Relaxed surfaces of YCu2Al5 (Immm)

Miller indices refer to the conventional cell with roughly a = 4.0 Å, b = 7.2 Å, c = 9.6 Å. A slab's termination, or an adsorbate's site, needn't be the most stable one. Unless it was free, the lattice is the bulk crystal's, which may come from another functional.

A (001) slab with Cl added as an adsorbate (20 Al, 1 Cl, 8 Cu and 4 Y atoms), relaxed in RPBE with the first 18 atoms held:
33
Lattice="7.2978 0 0 0 7.9431 0 0 0 24.9313" pbc="T T F"
Al 0 1.986 6.287
Y 3.649 1.986 6.738
Al 1.335 0.068 7.832
Al 5.963 0.068 7.832
Al 1.335 3.904 7.832
Al 5.963 3.904 7.832
Cu 0 5.957 8.636
Cu 3.649 3.999 8.759
Cu 3.649 7.915 8.759
Cu 0 1.986 8.993
Al 2.243 5.957 9.684
Al 5.055 5.957 9.684
Al 2.271 1.986 9.785
Al 5.027 1.986 9.785
Y 0 4.002 11.216
Al 3.649 4.009 11.216
Y 0 7.913 11.216
Al 3.649 7.906 11.216
Al 2.265 1.986 12.611
Al 5.027 1.986 12.716
Al 2.232 5.957 12.662
Al 5.029 5.957 12.687
Cu 0.018 1.986 13.544
Cu 3.628 4.01 13.685
Cu 7.265 5.958 13.701
Cu 3.629 7.904 13.685
Al 1.294 0.004 14.415
Al 1.293 3.967 14.414
Al 5.925 4.016 14.601
Al 5.925 7.899 14.601
Y 3.591 1.986 15.726
Al 6.87 1.985 16.069
Cl 1.485 1.989 17.549

A (001) slab with Cl added as an adsorbate (20 Al, 1 Cl, 8 Cu and 4 Y atoms), relaxed in RPBE with the first 18 atoms held:
33
Lattice="7.2978 0 0 0 7.9431 0 0 0 24.9313" pbc="T T F"
Al 0 1.986 6.287
Y 3.649 1.986 6.738
Al 1.335 0.068 7.832
Al 5.963 0.068 7.832
Al 1.335 3.904 7.832
Al 5.963 3.904 7.832
Cu 0 5.957 8.636
Cu 3.649 3.999 8.759
Cu 3.649 7.915 8.759
Cu 0 1.986 8.993
Al 2.243 5.957 9.684
Al 5.055 5.957 9.684
Al 2.271 1.986 9.785
Al 5.027 1.986 9.785
Y 0 4.002 11.216
Al 3.649 4.009 11.216
Y 0 7.913 11.216
Al 3.649 7.906 11.216
Al 2.282 1.986 12.652
Al 5.016 1.986 12.652
Al 2.258 5.957 12.745
Al 5.04 5.957 12.745
Cu 0 1.986 13.342
Cu 3.649 3.985 13.687
Cu 3.649 7.93 13.687
Cu 0 5.957 13.763
Al 1.335 0.069 14.549
Al 5.963 0.069 14.549
Al 1.335 3.903 14.549
Al 5.963 3.903 14.549
Al 0 1.986 16.002
Y 3.649 1.986 15.951
Cl 3.649 1.986 18.412

A (001) slab (20 Al, 8 Cu and 4 Y atoms), relaxed in RPBE with the first 18 atoms held:
32
Lattice="7.2978 0 0 0 7.9431 0 0 0 24.9313" pbc="T T F"
Al 0 1.986 6.287
Y 3.649 1.986 6.738
Al 1.335 0.068 7.832
Al 5.963 0.068 7.832
Al 1.335 3.904 7.832
Al 5.963 3.904 7.832
Cu 0 5.957 8.636
Cu 3.649 3.999 8.759
Cu 3.649 7.915 8.759
Cu 0 1.986 8.993
Al 2.243 5.957 9.684
Al 5.055 5.957 9.684
Al 2.271 1.986 9.785
Al 5.027 1.986 9.785
Y 0 4.002 11.216
Al 3.649 4.009 11.216
Y 0 7.913 11.216
Al 3.649 7.906 11.216
Al 2.269 1.986 12.649
Al 5.02 1.986 12.65
Al 2.242 5.957 12.734
Al 5.05 5.957 12.756
Cu 7.293 1.986 13.426
Cu 3.644 4.003 13.678
Cu 3.644 7.912 13.677
Cu 7.292 5.958 13.788
Al 1.33 0.063 14.576
Al 5.96 0.077 14.595
Al 1.329 3.908 14.575
Al 5.959 3.894 14.595
Y 3.639 1.986 15.685
Al 0.039 1.985 16.125
